Relaxed structures: Fr2MoCuI6

Hydrostatic pressure was applied to Fr2MoCuI6. The atoms and the lattice relaxed at each pressure.

Fr2MoCuI6 (Fm-3m), spin-polarized, not the ground state, relaxed in BEEF-vdW (VASP):
{"group": "Fm-3m", "cell": {"a": 11.762}, "sites": [["Cu", "4a", 0, 0, 0], ["Fr", "8c", 0.25, 0.25, 0.25], ["I", "24e", 0, 0, 0.2546], ["Mo", "4b", 0, 0, 0.5]]}

Fr2MoCuI6 (Fm-3m), spin-polarized, not the ground state, relaxed in r2SCAN+rVV10 (our DFT code):
{"group": "Fm-3m", "cell": {"a": 11.412}, "sites": [["Cu", "4a", 0, 0, 0], ["Fr", "8c", 0.25, 0.25, 0.25], ["I", "24e", 0, 0, 0.2513], ["Mo", "4b", 0, 0, 0.5]]}

Fr2MoCuI6 (Fm-3m), spin-polarized, not the ground state, relaxed in PBE0 (our DFT code):
{"group": "Fm-3m", "cell": {"a": 11.568}, "sites": [["Cu", "4a", 0, 0, 0], ["Fr", "8c", 0.25, 0.25, 0.25], ["I", "24e", 0, 0, 0.2549], ["Mo", "4b", 0, 0, 0.5]]}

Fr2MoCuI6 (Fm-3m), at 0.5 GPa, spin-polarized, not the ground state, relaxed in HSE06 (our DFT code):
{"group": "Fm-3m", "cell": {"a": 11.492}, "sites": [["Cu", "4a", 0, 0, 0], ["Fr", "8c", 0.25, 0.25, 0.25], ["I", "24e", 0, 0, 0.2542], ["Mo", "4b", 0, 0, 0.5]]}

Fr2MoCuI6 (Fm-3m), at 0.5 GPa, spin-polarized, not the ground state, relaxed in PBEsol (our DFT code):
{"group": "Fm-3m", "cell": {"a": 11.207}, "sites": [["Cu", "4a", 0, 0, 0], ["Fr", "8c", 0.25, 0.25, 0.25], ["I", "24e", 0, 0, 0.2504], ["Mo", "4b", 0, 0, 0.5]]}

Fr2MoCuI6 (Fm-3m), at 0.5 GPa, spin-polarized, not the ground state, relaxed in r2SCAN (our DFT code):
{"group": "Fm-3m", "cell": {"a": 11.463}, "sites": [["Cu", "4a", 0, 0, 0], ["Fr", "8c", 0.25, 0.25, 0.25], ["I", "24e", 0, 0, 0.2518], ["Mo", "4b", 0, 0, 0.5]]}

Fr2MoCuI6 (Fm-3m), at 0.5 GPa, spin-polarized, not the ground state, relaxed in BEEF-vdW (VASP):
{"group": "Fm-3m", "cell": {"a": 11.659}, "sites": [["Cu", "4a", 0, 0, 0], ["Fr", "8c", 0.25, 0.25, 0.25], ["I", "24e", 0, 0, 0.2536], ["Mo", "4b", 0, 0, 0.5]]}

Fr2MoCuI6 (Fm-3m), at 0.5 GPa, spin-polarized, not the ground state, relaxed in PBEsol+U (VASP):
{"group": "Fm-3m", "cell": {"a": 11.218}, "sites": [["Cu", "4a", 0, 0, 0], ["Fr", "8c", 0.25, 0.25, 0.25], ["I", "24e", 0, 0, 0.2512], ["Mo", "4b", 0, 0, 0.5]]}

Fr2MoCuI6 (Fm-3m), at 0.5 GPa, spin-polarized, not the ground state, relaxed in r2SCAN+rVV10 (our DFT code):
{"group": "Fm-3m", "cell": {"a": 11.348}, "sites": [["Cu", "4a", 0, 0, 0], ["Fr", "8c", 0.25, 0.25, 0.25], ["I", "24e", 0, 0, 0.2509], ["Mo", "4b", 0, 0, 0.5]]}

Fr2MoCuI6 (Fm-3m), at 0.5 GPa, spin-polarized, not the ground state, relaxed in PBE0 (our DFT code):
{"group": "Fm-3m", "cell": {"a": 11.483}, "sites": [["Cu", "4a", 0, 0, 0], ["Fr", "8c", 0.25, 0.25, 0.25], ["I", "24e", 0, 0, 0.254], ["Mo", "4b", 0, 0, 0.5]]}

Fr2MoCuI6 (Fm-3m), at 1 GPa, spin-polarized, not the ground state, relaxed in HSE06 (our DFT code):
{"group": "Fm-3m", "cell": {"a": 11.416}, "sites": [["Cu", "4a", 0, 0, 0], ["Fr", "8c", 0.25, 0.25, 0.25], ["I", "24e", 0, 0, 0.2535], ["Mo", "4b", 0, 0, 0.5]]}

Fr2MoCuI6 (Fm-3m), at 1 GPa, spin-polarized, not the ground state, relaxed in PBEsol (our DFT code):
{"group": "Fm-3m", "cell": {"a": 11.152}, "sites": [["Cu", "4a", 0, 0, 0], ["Fr", "8c", 0.25, 0.25, 0.25], ["I", "24e", 0, 0, 0.2503], ["Mo", "4b", 0, 0, 0.5]]}

Fr2MoCuI6 (Fm-3m), at 1 GPa, spin-polarized, not the ground state, relaxed in r2SCAN (our DFT code):
{"group": "Fm-3m", "cell": {"a": 11.397}, "sites": [["Cu", "4a", 0, 0, 0], ["Fr", "8c", 0.25, 0.25, 0.25], ["I", "24e", 0, 0, 0.2513], ["Mo", "4b", 0, 0, 0.5]]}

Fr2MoCuI6 (Fm-3m), at 1 GPa, spin-polarized, not the ground state, relaxed in BEEF-vdW (VASP):
{"group": "Fm-3m", "cell": {"a": 11.571}, "sites": [["Cu", "4a", 0, 0, 0], ["Fr", "8c", 0.25, 0.25, 0.25], ["I", "24e", 0, 0, 0.2529], ["Mo", "4b", 0, 0, 0.5]]}

Fr2MoCuI6 (Fm-3m), at 1 GPa, spin-polarized, not the ground state, relaxed in PBEsol+U (VASP):
{"group": "Fm-3m", "cell": {"a": 11.159}, "sites": [["Cu", "4a", 0, 0, 0], ["Fr", "8c", 0.25, 0.25, 0.25], ["I", "24e", 0, 0, 0.2507], ["Mo", "4b", 0, 0, 0.5]]}

Fr2MoCuI6 (Fm-3m), at 1 GPa, spin-polarized, not the ground state, relaxed in r2SCAN+rVV10 (our DFT code):
{"group": "Fm-3m", "cell": {"a": 11.289}, "sites": [["Cu", "4a", 0, 0, 0], ["Fr", "8c", 0.25, 0.25, 0.25], ["I", "24e", 0, 0, 0.2505], ["Mo", "4b", 0, 0, 0.5]]}

Fr2MoCuI6 (Fm-3m), at 1 GPa, spin-polarized, not the ground state, relaxed in PBE0 (our DFT code):
{"group": "Fm-3m", "cell": {"a": 11.408}, "sites": [["Cu", "4a", 0, 0, 0], ["Fr", "8c", 0.25, 0.25, 0.25], ["I", "24e", 0, 0, 0.2533], ["Mo", "4b", 0, 0, 0.5]]}

Fr2MoCuI6 (Fm-3m), at 1.5 GPa, spin-polarized, not the ground state, relaxed in HSE06 (our DFT code):
{"group": "Fm-3m", "cell": {"a": 11.348}, "sites": [["Cu", "4a", 0, 0, 0], ["Fr", "8c", 0.25, 0.25, 0.25], ["I", "24e", 0, 0, 0.2528], ["Mo", "4b", 0, 0, 0.5]]}

Fr2MoCuI6 (Fm-3m), at 1.5 GPa, spin-polarized, not the ground state, relaxed in PBEsol (our DFT code):
{"group": "Fm-3m", "cell": {"a": 11.099}, "sites": [["Cu", "4a", 0, 0, 0], ["Fr", "8c", 0.25, 0.25, 0.25], ["I", "24e", 0, 0, 0.2499], ["Mo", "4b", 0, 0, 0.5]]}

Fr2MoCuI6 (Fm-3m), at 1.5 GPa, spin-polarized, not the ground state, relaxed in r2SCAN (our DFT code):
{"group": "Fm-3m", "cell": {"a": 11.337}, "sites": [["Cu", "4a", 0, 0, 0], ["Fr", "8c", 0.25, 0.25, 0.25], ["I", "24e", 0, 0, 0.2508], ["Mo", "4b", 0, 0, 0.5]]}

Fr2MoCuI6 (Fm-3m), at 1.5 GPa, spin-polarized, not the ground state, relaxed in BEEF-vdW (VASP):
{"group": "Fm-3m", "cell": {"a": 11.493}, "sites": [["Cu", "4a", 0, 0, 0], ["Fr", "8c", 0.25, 0.25, 0.25], ["I", "24e", 0, 0, 0.2522], ["Mo", "4b", 0, 0, 0.5]]}

Fr2MoCuI6 (Fm-3m), at 1.5 GPa, spin-polarized, not the ground state, relaxed in PBEsol+U (VASP):
{"group": "Fm-3m", "cell": {"a": 11.104}, "sites": [["Cu", "4a", 0, 0, 0], ["Fr", "8c", 0.25, 0.25, 0.25], ["I", "24e", 0, 0, 0.2503], ["Mo", "4b", 0, 0, 0.5]]}

Fr2MoCuI6 (Fm-3m), at 1.5 GPa, spin-polarized, not the ground state, relaxed in r2SCAN+rVV10 (our DFT code):
{"group": "Fm-3m", "cell": {"a": 11.236}, "sites": [["Cu", "4a", 0, 0, 0], ["Fr", "8c", 0.25, 0.25, 0.25], ["I", "24e", 0, 0, 0.2501], ["Mo", "4b", 0, 0, 0.5]]}

Fr2MoCuI6 (Fm-3m), at 1.5 GPa, spin-polarized, not the ground state, relaxed in PBE0 (our DFT code):
{"group": "Fm-3m", "cell": {"a": 11.342}, "sites": [["Cu", "4a", 0, 0, 0], ["Fr", "8c", 0.25, 0.25, 0.25], ["I", "24e", 0, 0, 0.2527], ["Mo", "4b", 0, 0, 0.5]]}
